Relaxed crystal structures

NdMgPt (P-62m), relaxed in r2SCAN:
{"group": "P-62m", "cell": {"a": 7.547, "c": 4.114}, "sites": [["Nd", "3f", 0.4138, 0, 0], ["Mg", "3g", 0.7614, 0, 0.5], ["Pt", "1a", 0, 0, 0], ["Pt", "2d", "1/3", "2/3", 0.5]]}

NdPt2Zn4 (P42/mnm), relaxed in r2SCAN:
{"group": "P4_2/mnm", "cell": {"a": 7.552, "c": 4.234}, "sites": [["Nd", "2b", 0, 0, 0.5], ["Zn", "8i", 0.0946, 0.3515, 0], ["Pt", "4g", 0.218, 0.782, 0]]}

K4NdPt4 (I4/m), relaxed in r2SCAN:
{"group": "I4/m", "cell": {"a": 11.934, "c": 4.31}, "sites": [["Nd", "2a", 0, 0, 0], ["Pt", "8h", 0.5609, 0.6527, 0], ["K", "8h", 0.2907, 0.1145, 0]]}

Li4NdPt4 (I4/m), relaxed in r2SCAN:
{"group": "I4/m", "cell": {"a": 8.026, "c": 4.353}, "sites": [["Nd", "2a", 0, 0, 0], ["Pt", "8h", 0.7231, 0.6395, 0], ["Li", "8h", 0.3694, 0.0666, 0]]}

NdMg5Pt3 (Amm2), relaxed in r2SCAN:
{"group": "Amm2", "cell": {"a": 4.114, "b": 12.193, "c": 7.08}, "sites": [["Nd", "2a", 0, 0, 0.418], ["Mg", "4d", 0, 0.2027, 0.8007], ["Mg", "2b", 0.5, 0, 0.7642], ["Mg", "4e", 0.5, 0.1304, 0.123], ["Pt", "2a", 0, 0, -0.0029], ["Pt", "4e", 0.5, 0.1681, 0.5043]]}

NdMg2Pt3In3 (Amm2), relaxed in r2SCAN:
{"group": "Amm2", "cell": {"a": 3.923, "b": 12.756, "c": 7.477}, "sites": [["Nd", "2a", 0, 0, 0.41], ["Mg", "4d", 0, 0.1985, 0.8012], ["In", "2b", 0.5, 0, 0.7429], ["In", "4e", 0.5, 0.1344, 0.1283], ["Pt", "2a", 0, 0, -0.0072], ["Pt", "4e", 0.5, 0.1706, 0.4985]]}

NdMg3Pt3In2 (Amm2), relaxed in r2SCAN:
{"group": "Amm2", "cell": {"a": 4.069, "b": 12.663, "c": 7.176}, "sites": [["Nd", "2a", 0, 0, 0.413], ["Mg", "4d", 0, 0.1965, 0.7936], ["Mg", "2b", 0.5, 0, 0.7572], ["In", "4e", 0.5, 0.1336, 0.1235], ["Pt", "2a", 0, 0, -0.0096], ["Pt", "4e", 0.5, 0.1658, 0.5059]]}

NdMg6Pt3 (P-6m2), relaxed in r2SCAN:
{"group": "P-6m2", "cell": {"a": 8.234, "c": 3.515}, "sites": [["Nd", "1a", 0, 0, 0], ["Pt", "3k", 0.1734, 0.8266, 0.5], ["Mg", "3k", 0.7954, 0.2046, 0.5], ["Mg", "3j", 0.4566, 0.5434, 0]]}

NdMg3Pt3In3 (P-6m2), relaxed in r2SCAN:
{"group": "P-6m2", "cell": {"a": 8.113, "c": 3.68}, "sites": [["Nd", "1a", 0, 0, 0], ["Pt", "3k", 0.1809, 0.8191, 0.5], ["In", "3k", 0.7935, 0.2065, 0.5], ["Mg", "3j", 0.4593, 0.5407, 0]]}

NdMg4Pt3In (Amm2), relaxed in r2SCAN:
{"group": "Amm2", "cell": {"a": 4.146, "b": 12.204, "c": 7.18}, "sites": [["Nd", "2a", 0, 0, 0.415], ["Mg", "4d", 0, 0.2058, 0.8045], ["In", "2b", 0.5, 0, 0.7566], ["Mg", "4e", 0.5, 0.1295, 0.1214], ["Pt", "2a", 0, 0, -0.0005], ["Pt", "4e", 0.5, 0.1704, 0.4966]]}

Li2NdPt3In3 (Amm2), relaxed in r2SCAN:
{"group": "Amm2", "cell": {"a": 4.06, "b": 12.478, "c": 7.392}, "sites": [["Nd", "2a", 0, 0, 0.41], ["Li", "4d", 0, 0.1989, 0.8039], ["In", "2b", 0.5, 0, 0.7592], ["In", "4e", 0.5, 0.1401, 0.1248], ["Pt", "2a", 0, 0, 0.0044], ["Pt", "4e", 0.5, 0.1605, 0.4975]]}

NdMg2Pt3Ga3 (Amm2), relaxed in r2SCAN:
{"group": "Amm2", "cell": {"a": 4.142, "b": 12.05, "c": 6.591}, "sites": [["Nd", "2a", 0, 0, 0.41], ["Mg", "4d", 0, 0.2054, 0.7924], ["Ga", "2b", 0.5, 0, 0.7392], ["Ga", "4e", 0.5, 0.1224, 0.11], ["Pt", "2a", 0, 0, -0.0348], ["Pt", "4e", 0.5, 0.1789, 0.4948]]}

NdMg5PdPt2 (Amm2), relaxed in r2SCAN:
{"group": "Amm2", "cell": {"a": 4.133, "b": 12.236, "c": 7.062}, "sites": [["Nd", "2a", 0, 0, 0.418], ["Mg", "4d", 0, 0.205, 0.7969], ["Mg", "2b", 0.5, 0, 0.7632], ["Mg", "4e", 0.5, 0.1317, 0.1225], ["Pd", "2a", 0, 0, -0.0045], ["Pt", "4e", 0.5, 0.1673, 0.5037]]}

Li3NdMg2Pt3 (Amm2), relaxed in r2SCAN:
{"group": "Amm2", "cell": {"a": 3.95, "b": 12.071, "c": 6.718}, "sites": [["Nd", "2a", 0, 0, 0.418], ["Mg", "4d", 0, 0.2066, 0.8029], ["Li", "2b", 0.5, 0, 0.7704], ["Li", "4e", 0.5, 0.1274, 0.1125], ["Pt", "2a", 0, 0, -0.0083], ["Pt", "4e", 0.5, 0.1719, 0.5098]]}

NdPt3Cd2In3 (Amm2), relaxed in r2SCAN:
{"group": "Amm2", "cell": {"a": 4.033, "b": 12.756, "c": 7.389}, "sites": [["Nd", "2a", 0, 0, 0.41], ["Cd", "4d", 0, 0.201, 0.793], ["In", "2b", 0.5, 0, 0.7421], ["In", "4e", 0.5, 0.1329, 0.1245], ["Pt", "2a", 0, 0, -0.0071], ["Pt", "4e", 0.5, 0.1698, 0.495]]}

NdMg5Pt3 (Amm2), relaxed in PBEsol:
{"group": "Amm2", "cell": {"a": 4.08, "b": 12.192, "c": 7.085}, "sites": [["Nd", "2a", 0, 0, 0.418], ["Mg", "4d", 0, 0.2029, 0.8012], ["Mg", "2b", 0.5, 0, 0.7637], ["Mg", "4e", 0.5, 0.13, 0.1252], ["Pt", "2a", 0, 0, 0.0005], ["Pt", "4e", 0.5, 0.1678, 0.5057]]}

LiNdMg4Pt3 (Amm2), relaxed in PBEsol:
{"group": "Amm2", "cell": {"a": 4.044, "b": 12.293, "c": 6.817}, "sites": [["Nd", "2a", 0, 0, 0.418], ["Mg", "4d", 0, 0.2034, 0.7855], ["Li", "2b", 0.5, 0, 0.755], ["Mg", "4e", 0.5, 0.1275, 0.1052], ["Pt", "2a", 0, 0, -0.0149], ["Pt", "4e", 0.5, 0.1697, 0.4939]]}

Li4NdPt2 (P42/mnm), relaxed in PBEsol:
{"group": "P4_2/mnm", "cell": {"a": 7.546, "c": 4.155}, "sites": [["Nd", "2b", 0, 0, 0.5], ["Li", "8i", 0.0988, 0.3485, 0], ["Pt", "4g", 0.2088, 0.7912, 0]]}

NdPt3Si2 (Imma), relaxed in PBEsol:
{"group": "Imma", "cell": {"a": 7.037, "b": 10.072, "c": 5.756}, "sites": [["Nd", "4e", 0, 0.25, 0.7672], ["Pt", "4c", 0.25, 0.25, 0.25], ["Pt", "8f", 0.2025, 0, 0], ["Si", "8h", 0, 0.08, 0.3119]]}

NdPt3Si2 (Imma), relaxed in r2SCAN:
{"group": "Imma", "cell": {"a": 7.021, "b": 10.247, "c": 5.775}, "sites": [["Nd", "4e", 0, 0.25, 0.7702], ["Pt", "4c", 0.25, 0.25, 0.25], ["Pt", "8f", 0.2037, 0, 0], ["Si", "8h", 0, 0.0801, 0.3093]]}
